Relaxed structures: Ag(111) on LiCl(110) (rock salt structure)

The metal film is strained to fit the substrate, and the learned potential PET-MAD placed it. DFT then relaxed the substrate's upper half and the film's two nearest planes, with the rest of the film rigid.

The interface (40 Ag, 20 Cl and 20 Li atoms), relaxed in r2SCAN+rVV10:
80
Lattice="0 5.0798 0 -14.368 0 0 0 0 28.0698" pbc="T T F"
Cl -10.784 2.537 5.5
Cl -7.192 2.537 5.5
Cl -3.6 2.537 5.5
Cl -0.008 2.537 5.5
Li -10.781 5.066 5.786
Li -7.189 5.066 5.786
Li -3.597 5.066 5.786
Li -0.005 5.066 5.786
Li -12.589 2.533 7.188
Li -8.997 2.533 7.188
Li -5.405 2.533 7.188
Li -1.813 2.533 7.188
Cl -12.578 5.078 7.337
Cl -8.986 5.078 7.337
Cl -5.394 5.078 7.337
Cl -1.802 5.078 7.337
Li -10.776 0 9.146
Li -7.184 0 9.146
Li -3.592 0 9.146
Li 0 0 9.146
Cl -10.776 2.54 9.146
Cl -7.184 2.54 9.146
Cl -3.592 2.54 9.146
Cl 0 2.54 9.146
Li -12.577 2.527 11.037
Li -8.981 2.53 11.033
Li -5.386 2.529 11.033
Li -1.792 2.527 11.038
Cl -12.568 5.068 10.978
Cl -8.976 5.071 10.978
Cl -5.389 5.071 10.978
Cl -1.797 5.067 10.978
Li -14.366 5.028 12.624
Li -10.766 5.048 12.631
Li -3.598 5.045 12.63
Li -7.182 5.063 12.639
Cl -10.769 2.522 12.721
Cl -7.184 2.528 12.716
Cl -3.599 2.52 12.722
Cl 0.001 2.512 12.721
Ag -11.535 0.918 15.496
Ag -8.657 0.896 15.49
Ag -5.774 0.898 15.49
Ag -2.897 0.92 15.498
Ag -0.033 0.933 15.502
Ag -12.965 3.512 15.483
Ag -10.092 3.49 15.471
Ag -7.215 3.479 15.468
Ag -4.339 3.493 15.472
Ag -1.467 3.513 15.484
Ag -10.09 0.041 17.819
Ag -7.215 0.036 17.817
Ag -4.34 0.042 17.82
Ag -12.963 0.052 17.824
Ag -1.467 0.052 17.825
Ag -11.528 2.584 17.809
Ag -8.654 2.576 17.802
Ag -5.777 2.577 17.802
Ag -2.903 2.585 17.81
Ag -0.032 2.59 17.814
Ag -12.961 1.702 20.141
Ag -10.088 1.702 20.141
Ag -7.214 1.702 20.141
Ag -4.34 1.702 20.141
Ag -1.467 1.702 20.141
Ag -11.524 4.242 20.141
Ag -8.651 4.242 20.141
Ag -5.777 4.242 20.141
Ag -2.904 4.242 20.141
Ag -0.03 4.242 20.141
Ag -11.524 0.855 22.494
Ag -8.651 0.855 22.494
Ag -5.777 0.855 22.494
Ag -2.904 0.855 22.494
Ag -0.03 0.855 22.494
Ag -12.961 3.395 22.494
Ag -10.088 3.395 22.494
Ag -7.214 3.395 22.494
Ag -4.34 3.395 22.494
Ag -1.467 3.395 22.494

The substrate's slab alone (20 Cl and 20 Li atoms), relaxed in r2SCAN+rVV10:
40
Lattice="0 5.0798 0 -14.368 0 0 0 0 28.0698" pbc="T T F"
Cl -10.784 2.537 5.5
Cl -7.192 2.537 5.5
Cl -3.6 2.537 5.5
Cl -0.008 2.537 5.5
Li -10.781 5.066 5.786
Li -7.189 5.066 5.786
Li -3.597 5.066 5.786
Li -0.005 5.066 5.786
Li -12.589 2.533 7.188
Li -8.997 2.533 7.188
Li -5.405 2.533 7.188
Li -1.813 2.533 7.188
Cl -12.578 5.078 7.337
Cl -8.986 5.078 7.337
Cl -5.394 5.078 7.337
Cl -1.802 5.078 7.337
Li -10.776 0 9.146
Li -7.184 0 9.146
Li -3.592 0 9.146
Li 0 0 9.146
Cl -10.776 2.54 9.146
Cl -7.184 2.54 9.146
Cl -3.592 2.54 9.146
Cl 0 2.54 9.146
Cl -12.575 0.001 10.953
Cl -8.983 0.001 10.953
Cl -5.391 0.001 10.953
Cl -1.799 0.001 10.953
Li -12.591 2.536 11.1
Li -8.999 2.536 11.1
Li -5.407 2.536 11.1
Li -1.815 2.536 11.1
Li -10.783 5.041 12.503
Li -7.191 5.041 12.503
Li -3.599 5.041 12.503
Li -0.007 5.041 12.503
Cl -10.792 2.545 12.787
Cl -7.2 2.545 12.787
Cl -3.608 2.545 12.787
Cl -0.016 2.545 12.787

The strained film alone (40 Ag atoms), relaxed in r2SCAN+rVV10:
40
Lattice="0 5.0798 0 -14.368 0 0 0 0 28.0698" pbc="T T F"
Ag -11.536 0.816 15.012
Ag -8.662 0.816 15.012
Ag -5.789 0.816 15.012
Ag -2.915 0.816 15.012
Ag -0.042 0.816 15.012
Ag -12.973 3.356 15.012
Ag -10.099 3.356 15.012
Ag -7.226 3.356 15.012
Ag -4.352 3.356 15.012
Ag -1.478 3.356 15.012
Ag -11.535 2.48 17.339
Ag -8.662 2.48 17.339
Ag -5.788 2.48 17.339
Ag -2.915 2.48 17.339
Ag -0.041 2.48 17.339
Ag -12.972 5.02 17.339
Ag -10.099 5.02 17.339
Ag -7.225 5.02 17.339
Ag -4.351 5.02 17.339
Ag -1.478 5.02 17.339
Ag -12.97 1.604 19.666
Ag -10.097 1.604 19.666
Ag -7.223 1.604 19.666
Ag -4.35 1.604 19.666
Ag -1.476 1.604 19.666
Ag -11.534 4.144 19.666
Ag -8.66 4.144 19.666
Ag -5.787 4.144 19.666
Ag -2.913 4.144 19.666
Ag -0.039 4.144 19.666
Ag -11.534 0.758 22.019
Ag -8.66 0.758 22.019
Ag -5.787 0.758 22.019
Ag -2.913 0.758 22.019
Ag -0.039 0.758 22.019
Ag -12.97 3.298 22.019
Ag -10.097 3.298 22.019
Ag -7.223 3.298 22.019
Ag -4.35 3.298 22.019
Ag -1.476 3.298 22.019
